Relaxed structures from a DFT study of Ti at the Σ5 (310)[001] symmetric tilt grain boundary in fcc Rh

They can include metastable forms and reference structures, such as a clean host or a free molecule. Learned potentials proposed many of the starting structures, and made any amorphous part.

A periodic cell (Rh151Ti), relaxed in r2SCAN with the first 24 atoms held:
152
Lattice="7.6012 6.0093 0 -7.6012 6.0093 0 0 0 23.541" pbc="T T T"
Rh -1.9 2.79 0.584
Rh 1.9 2.79 0.584
Rh -1.9 8.799 0.584
Rh 1.9 8.799 0.584
Rh 0 0.885 0.99
Rh -3.801 6.894 0.99
Rh 0 6.894 0.99
Rh 3.801 6.894 0.99
Rh -5.701 5.105 1.767
Rh -1.9 5.105 1.767
Rh 1.9 5.105 1.767
Rh 5.701 5.105 1.767
Rh -1.9 2.1 21.774
Rh 1.9 2.1 21.774
Rh -1.9 8.109 21.774
Rh 1.9 8.109 21.774
Rh -3.8 3.89 22.551
Rh 0 3.889 22.551
Rh 3.8 3.89 22.551
Rh 0 9.899 22.551
Rh -5.701 5.795 22.957
Rh -1.9 5.795 22.957
Rh 1.9 5.794 22.957
Rh 5.701 5.795 22.957
Rh -3.801 3.298 2.267
Rh 0.001 3.298 2.262
Rh 3.801 3.299 2.266
Rh 0 9.307 2.263
Rh -1.898 1.502 2.852
Rh -5.698 7.51 2.852
Rh -1.901 7.51 2.852
Rh 1.9 7.511 2.852
Rh -3.801 5.692 3.483
Rh -0.002 5.694 3.481
Rh 3.8 5.697 3.486
Rh 0 11.703 3.48
Rh -1.899 3.889 4.109
Rh 1.901 3.889 4.109
Rh -1.902 9.898 4.11
Rh 1.898 9.898 4.109
Rh 0.005 2.094 4.681
Rh -3.801 8.099 4.688
Rh -0.005 8.104 4.682
Rh 3.8 8.103 4.682
Rh -5.701 6.31 5.265
Rh -1.901 6.311 5.265
Rh 1.894 6.312 5.261
Rh 5.705 6.312 5.259
Rh -3.802 4.499 5.887
Rh 0.001 4.496 5.887
Rh 3.799 4.508 5.871
Rh -0.005 10.506 5.887
Rh -1.9 2.688 6.499
Rh 1.904 2.688 6.512
Rh -1.91 8.698 6.513
Rh 1.895 8.698 6.5
Rh -0.01 0.896 7.069
Rh -3.804 6.912 7.092
Rh 0.003 6.905 7.069
Rh 3.796 6.901 7.08
Rh -5.698 5.113 7.659
Rh -1.909 5.113 7.659
Rh 1.906 5.103 7.657
Rh 5.689 5.104 7.656
Rh -3.804 3.273 8.273
Rh 0.001 3.306 8.286
Rh 3.797 3.292 8.333
Rh -0.007 9.315 8.287
Rh -5.681 7.503 8.936
Rh -1.93 7.503 8.938
Rh 1.891 7.49 8.91
Rh 5.701 7.49 8.91
Rh -3.804 5.705 9.504
Rh -0.014 5.722 9.477
Rh 3.797 5.694 9.512
Rh 0.007 11.73 9.477
Rh -1.91 3.888 9.986
Rh 1.892 3.895 10.003
Rh -1.899 9.905 10.003
Rh 1.903 9.897 9.987
Rh 0.006 2.114 10.771
Rh -0.01 8.123 10.771
Rh 3.799 8.117 10.779
Ti -3.803 8.032 10.94
Rh -5.727 6.195 11.187
Rh -1.88 6.193 11.186
Rh 1.883 6.218 11.186
Rh 5.712 6.218 11.186
Rh -1.901 3.23 12.351
Rh 1.87 3.227 12.356
Rh -1.877 9.237 12.356
Rh 1.895 9.237 12.351
Rh 3.795 5.11 12.74
Rh -3.807 5.138 12.752
Rh -0.013 5.139 12.793
Rh 0.001 11.149 12.79
Rh -5.702 6.92 13.54
Rh -1.908 6.921 13.539
Rh 1.896 6.918 13.537
Rh 5.696 6.919 13.536
Rh -3.804 8.72 14.011
Rh 3.798 8.724 14.036
Rh -0.012 2.714 14.052
Rh 0.005 8.723 14.052
Rh -5.701 4.512 14.626
Rh -1.909 4.512 14.627
Rh 1.902 4.511 14.628
Rh 5.692 4.512 14.627
Rh -0.002 0.317 15.256
Rh -3.803 6.33 15.256
Rh -0.003 6.325 15.256
Rh 3.798 6.322 15.25
Rh -1.903 2.119 15.884
Rh 1.903 2.124 15.883
Rh -1.905 8.134 15.882
Rh 1.901 8.13 15.884
Rh -3.802 3.915 16.458
Rh 0 3.917 16.459
Rh 3.799 3.919 16.46
Rh -0.003 9.925 16.459
Rh -5.703 5.708 17.034
Rh -1.904 5.708 17.034
Rh 1.898 5.707 17.037
Rh 5.698 5.706 17.037
Rh -0.001 1.507 17.658
Rh -3.803 7.518 17.657
Rh -0.003 7.516 17.658
Rh 3.798 7.515 17.656
Rh -1.901 3.315 18.28
Rh 1.899 3.315 18.279
Rh -1.901 9.325 18.28
Rh 1.898 9.324 18.281
Rh -3.803 5.105 18.856
Rh -0.003 5.106 18.857
Rh 3.798 5.107 18.858
Rh -0.002 11.115 18.857
Rh -5.704 6.9 19.431
Rh -1.904 6.9 19.431
Rh 1.895 6.9 19.431
Rh 5.699 6.901 19.431
Rh -0.002 2.696 20.061
Rh -3.802 8.705 20.06
Rh -0.002 8.705 20.062
Rh 3.799 8.704 20.059
Rh -5.701 4.51 20.689
Rh -1.901 4.509 20.689
Rh 1.9 4.509 20.689
Rh 5.701 4.51 20.689
Rh 0 0.296 21.275
Rh -3.801 6.305 21.274
Rh -0.001 6.306 21.276
Rh 3.8 6.304 21.272

A periodic cell (Rh151Ti), relaxed in r2SCAN with the first 24 atoms held:
152
Lattice="7.6012 6.0093 0 -7.6012 6.0093 0 0 0 23.541" pbc="T T T"
Rh -1.9 2.79 0.584
Rh 1.9 2.79 0.584
Rh -1.9 8.799 0.584
Rh 1.9 8.799 0.584
Rh 0 0.885 0.99
Rh -3.801 6.894 0.99
Rh 0 6.894 0.99
Rh 3.801 6.894 0.99
Rh -5.701 5.105 1.767
Rh -1.9 5.105 1.767
Rh 1.9 5.105 1.767
Rh 5.701 5.105 1.767
Rh -1.9 2.1 21.774
Rh 1.9 2.1 21.774
Rh -1.9 8.109 21.774
Rh 1.9 8.109 21.774
Rh -3.8 3.89 22.551
Rh 0 3.889 22.551
Rh 3.8 3.89 22.551
Rh 0 9.899 22.551
Rh -5.701 5.795 22.957
Rh -1.9 5.795 22.957
Rh 1.9 5.794 22.957
Rh 5.701 5.795 22.957
Rh -3.801 3.297 2.265
Rh 0.001 3.303 2.261
Rh 3.801 3.296 2.27
Rh -0.002 9.311 2.261
Rh -1.892 1.504 2.856
Rh 1.901 1.502 2.857
Rh -1.898 7.512 2.857
Rh 1.893 7.513 2.856
Rh -3.802 5.695 3.485
Rh 0.001 5.691 3.486
Rh 3.8 5.71 3.464
Rh -0.002 11.7 3.486
Rh -1.901 3.891 4.109
Rh 1.902 3.891 4.114
Rh -1.904 9.9 4.114
Rh 1.899 9.9 4.109
Rh -0.009 2.093 4.672
Rh -3.8 8.106 4.696
Rh 0.01 8.103 4.672
Rh 3.801 8.099 4.688
Rh -5.699 6.314 5.266
Rh -1.905 6.313 5.266
Rh 1.9 6.308 5.266
Rh 5.699 6.308 5.265
Rh -3.802 4.482 5.879
Rh 0 4.507 5.89
Rh 3.799 4.489 5.895
Rh -0.003 10.516 5.889
Rh -1.898 2.688 6.508
Rh 1.908 2.696 6.514
Rh -1.911 8.705 6.515
Rh 1.892 8.697 6.508
Rh 0.016 0.913 7.082
Rh -3.805 6.923 7.095
Rh -0.023 6.922 7.082
Rh 3.797 6.899 7.086
Rh -5.706 5.117 7.659
Rh -1.901 5.117 7.66
Rh 1.916 5.104 7.659
Rh 5.68 5.103 7.66
Rh -3.803 3.309 8.289
Rh 0.007 3.31 8.286
Rh -0.012 9.32 8.285
Ti 3.796 3.299 8.379
Rh 1.905 1.507 8.919
Rh -1.913 7.516 8.918
Rh 1.899 7.502 8.918
Rh 5.697 7.502 8.919
Rh -3.803 5.717 9.504
Rh 0.018 5.703 9.508
Rh 3.798 5.707 9.49
Rh -0.023 11.712 9.509
Rh -1.896 3.904 9.996
Rh 1.876 3.906 10.009
Rh -1.882 9.915 10.009
Rh 1.891 9.913 9.995
Rh -0.007 2.104 10.788
Rh -3.802 8.113 10.78
Rh 0.003 8.113 10.785
Rh 3.799 8.173 10.819
Rh -5.714 6.21 11.187
Rh -1.892 6.21 11.187
Rh 1.911 6.229 11.189
Rh 5.684 6.228 11.189
Rh -1.898 3.229 12.357
Rh 1.901 3.213 12.361
Rh -1.907 9.221 12.361
Rh 1.891 9.238 12.357
Rh -3.807 5.123 12.757
Rh 0.004 5.12 12.76
Rh 3.794 5.119 12.766
Rh -0.017 11.13 12.759
Rh -5.706 6.91 13.536
Rh -1.905 6.91 13.536
Rh 1.898 6.916 13.539
Rh 5.692 6.916 13.539
Rh -0.004 2.709 14.039
Rh -3.805 8.717 14.044
Rh -0.004 8.717 14.04
Rh 3.797 8.721 14.037
Rh -1.902 4.506 14.626
Rh 1.897 4.505 14.624
Rh 5.694 4.506 14.624
Rh 1.893 10.515 14.625
Rh -0.005 0.311 15.253
Rh -3.804 6.317 15.252
Rh -0.002 6.32 15.253
Rh 3.798 6.321 15.255
Rh -1.902 2.116 15.882
Rh 1.899 2.115 15.882
Rh -1.902 8.124 15.882
Rh 1.9 8.126 15.882
Rh -3.803 3.911 16.457
Rh -0.002 3.911 16.458
Rh 3.798 3.911 16.46
Rh -0.003 9.92 16.458
Rh -5.705 5.702 17.034
Rh -1.903 5.702 17.034
Rh 1.897 5.702 17.035
Rh 5.698 5.702 17.035
Rh -0.003 1.502 17.656
Rh -3.803 7.511 17.656
Rh -0.002 7.511 17.656
Rh 3.798 7.512 17.656
Rh -1.902 3.311 18.279
Rh 1.899 3.311 18.279
Rh -1.901 9.32 18.279
Rh 1.899 9.321 18.28
Rh -3.804 5.102 18.855
Rh -0.003 5.102 18.856
Rh 3.798 5.102 18.856
Rh -0.003 11.111 18.856
Rh -5.705 6.898 19.431
Rh -1.904 6.897 19.431
Rh 1.897 6.897 19.431
Rh 5.697 6.898 19.431
Rh -0.002 2.693 20.059
Rh -3.803 8.703 20.059
Rh -0.002 8.702 20.059
Rh 3.799 8.703 20.059
Rh -5.701 4.508 20.688
Rh -1.901 4.508 20.688
Rh 1.9 4.508 20.688
Rh 5.701 4.508 20.688
Rh -0.001 0.294 21.273
Rh -3.801 6.304 21.274
Rh 0 6.304 21.274
Rh 3.8 6.304 21.274

A periodic cell (Rh151Ti), relaxed in r2SCAN with the first 24 atoms held:
152
Lattice="7.6012 6.0093 0 -7.6012 6.0093 0 0 0 23.541" pbc="T T T"
Rh -1.9 2.79 0.584
Rh 1.9 2.79 0.584
Rh -1.9 8.799 0.584
Rh 1.9 8.799 0.584
Rh 0 0.885 0.99
Rh -3.801 6.894 0.99
Rh 0 6.894 0.99
Rh 3.801 6.894 0.99
Rh -5.701 5.105 1.767
Rh -1.9 5.105 1.767
Rh 1.9 5.105 1.767
Rh 5.701 5.105 1.767
Rh -1.9 2.1 21.774
Rh 1.9 2.1 21.774
Rh -1.9 8.109 21.774
Rh 1.9 8.109 21.774
Rh -3.8 3.89 22.551
Rh 0 3.889 22.551
Rh 3.8 3.89 22.551
Rh 0 9.899 22.551
Rh -5.701 5.795 22.957
Rh -1.9 5.795 22.957
Rh 1.9 5.794 22.957
Rh 5.701 5.795 22.957
Rh -3.801 3.299 2.273
Rh 0 3.299 2.267
Rh 3.8 3.299 2.267
Rh 0.001 9.308 2.266
Rh -1.899 1.504 2.854
Rh 1.9 1.504 2.853
Rh -1.898 7.514 2.853
Rh 1.901 7.513 2.854
Rh -3.802 5.699 3.481
Rh 0.002 5.701 3.479
Rh 3.8 5.697 3.486
Rh -0.005 11.71 3.48
Rh -1.896 3.897 4.112
Rh 1.899 3.894 4.113
Rh -1.901 9.904 4.114
Rh 1.894 9.906 4.113
Rh -0.004 2.095 4.691
Rh -3.8 8.106 4.687
Rh 0.003 8.105 4.691
Rh 3.8 8.12 4.667
Rh -5.705 6.317 5.26
Rh -1.899 6.316 5.26
Rh 1.905 6.318 5.27
Rh 5.694 6.317 5.271
Rh -3.803 4.506 5.888
Rh -0.009 4.506 5.876
Rh 3.799 4.507 5.894
Rh 0.005 10.516 5.876
Rh -1.907 2.693 6.507
Rh 1.901 2.698 6.506
Rh -1.907 8.707 6.506
Rh 1.901 8.703 6.508
Rh -0.006 0.91 7.088
Rh -3.804 6.897 7.075
Rh -0.002 6.92 7.088
Rh 3.797 6.903 7.114
Rh -5.71 5.113 7.659
Rh -1.899 5.113 7.658
Rh 1.912 5.123 7.668
Rh 5.682 5.123 7.67
Rh -3.804 3.307 8.294
Rh 0.012 3.328 8.28
Rh 3.796 3.322 8.298
Rh -0.02 9.338 8.281
Rh 1.897 1.506 8.913
Rh -1.907 7.516 8.914
Rh 1.92 7.496 8.922
Rh 5.673 7.496 8.921
Rh -3.804 5.717 9.5
Rh 0.005 5.719 9.503
Rh -0.011 11.728 9.504
Ti 3.797 5.731 9.624
Rh -1.895 3.91 10.004
Rh 1.892 3.922 10.007
Rh -1.902 9.933 10.007
Rh 1.889 9.919 10.005
Rh -0.017 2.108 10.774
Rh -3.803 8.148 10.767
Rh 0.013 8.118 10.773
Rh 3.797 8.15 10.792
Rh -5.707 6.229 11.184
Rh -1.901 6.229 11.185
Rh 1.868 6.242 11.194
Rh 5.726 6.243 11.193
Rh -1.894 3.208 12.357
Rh 1.893 3.211 12.357
Rh -1.899 9.219 12.357
Rh 1.889 9.217 12.358
Rh 3.795 5.114 12.731
Rh -3.807 5.114 12.751
Rh -0.012 5.099 12.768
Rh 0.001 11.107 12.767
Rh -5.705 6.904 13.539
Rh -1.906 6.903 13.539
Rh 1.905 6.901 13.553
Rh 5.688 6.901 13.552
Rh -0.002 2.697 14.043
Rh -3.804 8.712 14.037
Rh -0.005 8.705 14.043
Rh 3.798 8.71 14.034
Rh -1.907 4.496 14.625
Rh 1.898 4.496 14.624
Rh -1.907 10.505 14.624
Rh 1.898 10.506 14.625
Rh -0.003 0.302 15.254
Rh -3.804 6.312 15.253
Rh -0.002 6.311 15.255
Rh 3.798 6.312 15.259
Rh -1.901 2.111 15.886
Rh 1.901 2.108 15.882
Rh -1.902 8.117 15.882
Rh 1.9 8.121 15.886
Rh -3.803 3.905 16.457
Rh -0.003 3.904 16.458
Rh 3.799 3.904 16.457
Rh -0.001 9.914 16.459
Rh -5.704 5.696 17.035
Rh -1.903 5.696 17.035
Rh 1.896 5.696 17.035
Rh 5.699 5.696 17.035
Rh -0.001 1.497 17.658
Rh -3.803 7.506 17.656
Rh -0.003 7.506 17.658
Rh 3.798 7.506 17.659
Rh -1.901 3.307 18.279
Rh 1.899 3.307 18.279
Rh -1.901 9.316 18.279
Rh 1.899 9.316 18.279
Rh -3.803 5.099 18.857
Rh -0.003 5.099 18.857
Rh 3.798 5.098 18.855
Rh -0.002 11.108 18.857
Rh -5.704 6.894 19.432
Rh -1.904 6.894 19.431
Rh 1.897 6.894 19.432
Rh 5.698 6.894 19.432
Rh -0.002 2.69 20.06
Rh -3.802 8.7 20.059
Rh -0.002 8.7 20.061
Rh 3.799 8.699 20.059
Rh -5.701 4.506 20.689
Rh -1.901 4.506 20.689
Rh 1.9 4.506 20.688
Rh 5.701 4.506 20.689
Rh 0 0.292 21.274
Rh -3.801 6.302 21.274
Rh -0.001 6.302 21.274
Rh 3.8 6.302 21.274

A periodic cell (Rh151Ti), relaxed in r2SCAN with the first 24 atoms held:
152
Lattice="7.6012 6.0093 0 -7.6012 6.0093 0 0 0 23.541" pbc="T T T"
Rh -1.9 2.79 0.584
Rh 1.9 2.79 0.584
Rh -1.9 8.799 0.584
Rh 1.9 8.799 0.584
Rh 0 0.885 0.99
Rh -3.801 6.894 0.99
Rh 0 6.894 0.99
Rh 3.801 6.894 0.99
Rh -5.701 5.105 1.767
Rh -1.9 5.105 1.767
Rh 1.9 5.105 1.767
Rh 5.701 5.105 1.767
Rh -1.9 2.1 21.774
Rh 1.9 2.1 21.774
Rh -1.9 8.109 21.774
Rh 1.9 8.109 21.774
Rh -3.8 3.89 22.551
Rh 0 3.889 22.551
Rh 3.8 3.89 22.551
Rh 0 9.899 22.551
Rh -5.701 5.795 22.957
Rh -1.9 5.795 22.957
Rh 1.9 5.794 22.957
Rh 5.701 5.795 22.957
Rh -3.801 3.296 2.267
Rh 0 3.298 2.267
Rh 3.801 3.298 2.265
Rh 0 9.307 2.265
Rh -5.698 7.511 2.85
Rh -1.9 1.503 2.853
Rh -1.899 7.51 2.854
Rh 1.899 7.511 2.85
Rh -3.802 5.693 3.485
Rh 0 5.694 3.486
Rh 3.798 5.694 3.481
Rh 0.001 11.704 3.482
Rh -1.901 3.891 4.114
Rh 1.902 3.884 4.112
Rh -1.901 9.909 4.097
Rh 1.896 9.892 4.112
Rh 0 2.092 4.685
Rh -3.8 8.1 4.689
Rh -0.001 8.099 4.689
Rh 3.801 8.102 4.685
Rh -5.716 6.304 5.246
Rh 1.915 6.305 5.247
Rh -1.902 6.311 5.267
Rh 5.699 6.307 5.265
Rh -3.801 4.5 5.887
Rh -0.005 4.5 5.887
Rh 3.798 4.493 5.89
Rh -0.002 10.503 5.89
Rh -1.903 2.67 6.5
Rh 1.899 2.693 6.509
Rh -1.902 8.684 6.505
Rh 1.896 8.702 6.509
Rh 0.002 0.893 7.086
Rh -3.797 6.908 7.095
Rh -0.011 6.907 7.096
Rh 3.791 6.902 7.087
Rh -5.69 5.122 7.655
Rh -1.904 5.126 7.669
Rh 1.882 5.122 7.654
Rh 5.698 5.098 7.662
Rh -3.81 3.308 8.287
Rh 0.002 3.308 8.287
Rh 3.818 3.289 8.298
Rh -0.021 9.299 8.297
Rh -5.699 7.498 8.918
Ti -1.903 7.498 8.924
Rh 1.889 7.497 8.918
Rh 5.697 7.502 8.917
Rh -3.79 5.719 9.504
Rh -0.018 5.719 9.505
Rh 3.801 5.703 9.5
Rh -0.005 11.714 9.501
Rh -1.903 3.903 9.995
Rh 1.923 3.889 10.006
Rh -1.903 9.91 9.997
Rh 1.873 9.899 10.006
Rh 0.003 2.118 10.779
Rh -3.797 8.1 10.774
Rh -0.009 8.1 10.774
Rh 3.794 8.127 10.779
Rh -5.713 6.21 11.186
Rh -1.904 6.203 11.19
Rh 1.907 6.209 11.185
Rh 5.697 6.233 11.196
Rh -1.904 3.225 12.352
Rh 1.886 3.235 12.361
Rh -1.904 9.229 12.351
Rh 1.907 9.243 12.361
Rh -3.812 5.129 12.765
Rh -0.002 5.13 12.765
Rh 3.797 5.125 12.763
Rh -0.012 11.134 12.762
Rh -5.708 6.92 13.535
Rh -1.905 6.918 13.541
Rh 1.897 6.921 13.535
Rh 5.696 6.923 13.543
Rh -0.008 2.717 14.043
Rh -3.807 8.724 14.035
Rh -0.001 8.724 14.036
Rh 3.801 8.727 14.044
Rh -5.707 4.514 14.63
Rh -1.905 4.511 14.625
Rh 1.897 4.514 14.63
Rh 5.697 4.508 14.622
Rh -0.004 0.317 15.254
Rh -3.804 6.325 15.252
Rh -0.004 6.326 15.252
Rh 3.798 6.327 15.254
Rh -1.902 2.122 15.886
Rh 1.899 2.12 15.881
Rh -1.902 8.132 15.883
Rh 1.9 8.129 15.882
Rh -3.803 3.916 16.46
Rh -0.002 3.916 16.46
Rh 3.798 3.916 16.456
Rh -0.002 9.925 16.456
Rh -5.705 5.707 17.035
Rh -1.904 5.707 17.035
Rh 1.897 5.707 17.035
Rh 5.697 5.706 17.034
Rh -0.002 1.506 17.657
Rh -3.804 7.516 17.656
Rh -0.002 7.516 17.656
Rh 3.798 7.515 17.658
Rh -1.902 3.315 18.281
Rh 1.899 3.315 18.279
Rh -1.902 9.323 18.277
Rh 1.899 9.324 18.279
Rh -3.804 5.106 18.857
Rh -0.003 5.106 18.857
Rh 3.798 5.105 18.856
Rh -0.003 11.114 18.856
Rh -5.704 6.9 19.431
Rh -1.904 6.9 19.431
Rh 1.897 6.9 19.431
Rh 5.697 6.9 19.431
Rh -0.001 2.696 20.06
Rh -3.803 8.704 20.06
Rh -0.002 8.704 20.06
Rh 3.799 8.705 20.06
Rh -5.701 4.509 20.689
Rh -1.901 4.51 20.689
Rh 1.9 4.51 20.688
Rh 5.701 4.509 20.688
Rh -0.001 0.296 21.273
Rh -3.801 6.305 21.274
Rh -0.001 6.305 21.274
Rh 3.8 6.305 21.274

A periodic cell (Rh151Ti), relaxed in r2SCAN with the first 24 atoms held:
152
Lattice="7.6012 6.0093 0 -7.6012 6.0093 0 0 0 23.541" pbc="T T T"
Rh -1.9 2.79 0.584
Rh 1.9 2.79 0.584
Rh -1.9 8.799 0.584
Rh 1.9 8.799 0.584
Rh 0 0.885 0.99
Rh -3.801 6.894 0.99
Rh 0 6.894 0.99
Rh 3.801 6.894 0.99
Rh -5.701 5.105 1.767
Rh -1.9 5.105 1.767
Rh 1.9 5.105 1.767
Rh 5.701 5.105 1.767
Rh -1.9 2.1 21.774
Rh 1.9 2.1 21.774
Rh -1.9 8.109 21.774
Rh 1.9 8.109 21.774
Rh -3.8 3.89 22.551
Rh 0 3.889 22.551
Rh 3.8 3.89 22.551
Rh 0 9.899 22.551
Rh -5.701 5.795 22.957
Rh -1.9 5.795 22.957
Rh 1.9 5.794 22.957
Rh 5.701 5.795 22.957
Rh -3.8 3.299 2.266
Rh -0.001 3.299 2.266
Rh 3.801 3.298 2.267
Rh 0 9.308 2.267
Rh -1.899 1.504 2.865
Rh -5.7 7.511 2.853
Rh -1.899 7.511 2.855
Rh 1.902 7.51 2.852
Rh -3.802 5.697 3.482
Rh 0 5.697 3.482
Rh 3.802 5.695 3.484
Rh -0.002 11.705 3.484
Rh -1.901 3.896 4.109
Rh 1.902 3.894 4.107
Rh -1.901 9.898 4.115
Rh 1.898 9.902 4.107
Rh 0.003 2.097 4.69
Rh -3.802 8.105 4.69
Rh 0.002 8.105 4.691
Rh 3.797 8.106 4.689
Rh -5.705 6.307 5.267
Rh -1.901 6.319 5.267
Rh 1.902 6.307 5.267
Rh 5.7 6.319 5.254
Rh -3.803 4.508 5.885
Rh 0 4.508 5.885
Rh 3.8 4.499 5.895
Rh -0.003 10.508 5.895
Rh -1.903 2.697 6.509
Rh 1.88 2.688 6.483
Rh -1.903 8.707 6.522
Rh 1.918 8.697 6.484
Rh -0.004 0.899 7.088
Rh -3.803 6.917 7.088
Rh -0.005 6.917 7.088
Rh 3.797 6.908 7.089
Rh -5.709 5.117 7.664
Rh -1.903 5.103 7.655
Rh 1.902 5.117 7.665
Rh 5.698 5.103 7.67
Rh -3.813 3.308 8.289
Rh 0.006 3.309 8.288
Rh 3.817 3.312 8.322
Rh -0.023 9.323 8.323
Rh -5.679 7.525 8.912
Rh -1.904 7.515 8.925
Rh 1.87 7.524 8.912
Rh 5.697 7.501 8.917
Rh -3.812 5.71 9.504
Rh 0.004 5.709 9.506
Rh 3.811 5.717 9.504
Rh -0.016 11.728 9.505
Rh -1.903 3.9 9.996
Rh 1.913 3.908 10.006
Rh 1.881 9.917 10.006
Ti -1.9 9.938 10.052
Rh 0.007 2.125 10.776
Rh -3.791 8.109 10.795
Rh -0.014 8.107 10.793
Rh 3.791 8.134 10.775
Rh -5.718 6.221 11.188
Rh -1.905 6.214 11.181
Rh 1.912 6.22 11.189
Rh 5.697 6.237 11.185
Rh -1.905 9.251 12.342
Rh -1.904 3.22 12.353
Rh 1.891 3.217 12.356
Rh 1.902 9.226 12.355
Rh -3.808 5.119 12.755
Rh -0.006 5.12 12.755
Rh 3.792 5.119 12.752
Rh -0.006 11.128 12.75
Rh -5.706 6.911 13.538
Rh -1.905 6.909 13.531
Rh 1.895 6.911 13.538
Rh 5.696 6.911 13.548
Rh -0.006 2.709 14.039
Rh -3.806 8.716 14.03
Rh -0.003 8.717 14.03
Rh 3.798 8.718 14.039
Rh -1.905 4.503 14.626
Rh 1.897 4.506 14.621
Rh 5.697 4.508 14.625
Rh 1.894 10.515 14.621
Rh -3.802 6.32 15.249
Rh -0.005 6.32 15.248
Rh -0.003 0.309 15.252
Rh 3.797 6.318 15.252
Rh -1.902 2.118 15.884
Rh 1.899 2.115 15.88
Rh -1.902 8.125 15.876
Rh 1.898 8.123 15.88
Rh -3.804 3.91 16.457
Rh -0.001 3.911 16.457
Rh 3.798 3.909 16.454
Rh -0.002 9.918 16.454
Rh -5.704 5.7 17.032
Rh -1.904 5.702 17.032
Rh 1.896 5.7 17.032
Rh 5.697 5.702 17.034
Rh -0.001 1.501 17.655
Rh -3.803 7.511 17.654
Rh -0.003 7.511 17.654
Rh 3.797 7.511 17.655
Rh -1.902 3.311 18.279
Rh 1.899 3.311 18.279
Rh -1.902 9.32 18.276
Rh 1.899 9.32 18.279
Rh -3.803 5.102 18.855
Rh -0.003 5.102 18.855
Rh 3.797 5.102 18.855
Rh -0.002 11.111 18.855
Rh -5.704 6.897 19.43
Rh -1.904 6.897 19.429
Rh 1.895 6.897 19.43
Rh 5.697 6.897 19.428
Rh -0.002 2.692 20.059
Rh -3.802 8.702 20.059
Rh -0.002 8.702 20.058
Rh 3.799 8.702 20.058
Rh -5.701 4.508 20.688
Rh -1.9 4.508 20.688
Rh 1.9 4.508 20.688
Rh 5.7 4.508 20.687
Rh -0.001 0.294 21.272
Rh -3.801 6.304 21.273
Rh -0.001 6.304 21.274
Rh 3.8 6.303 21.272
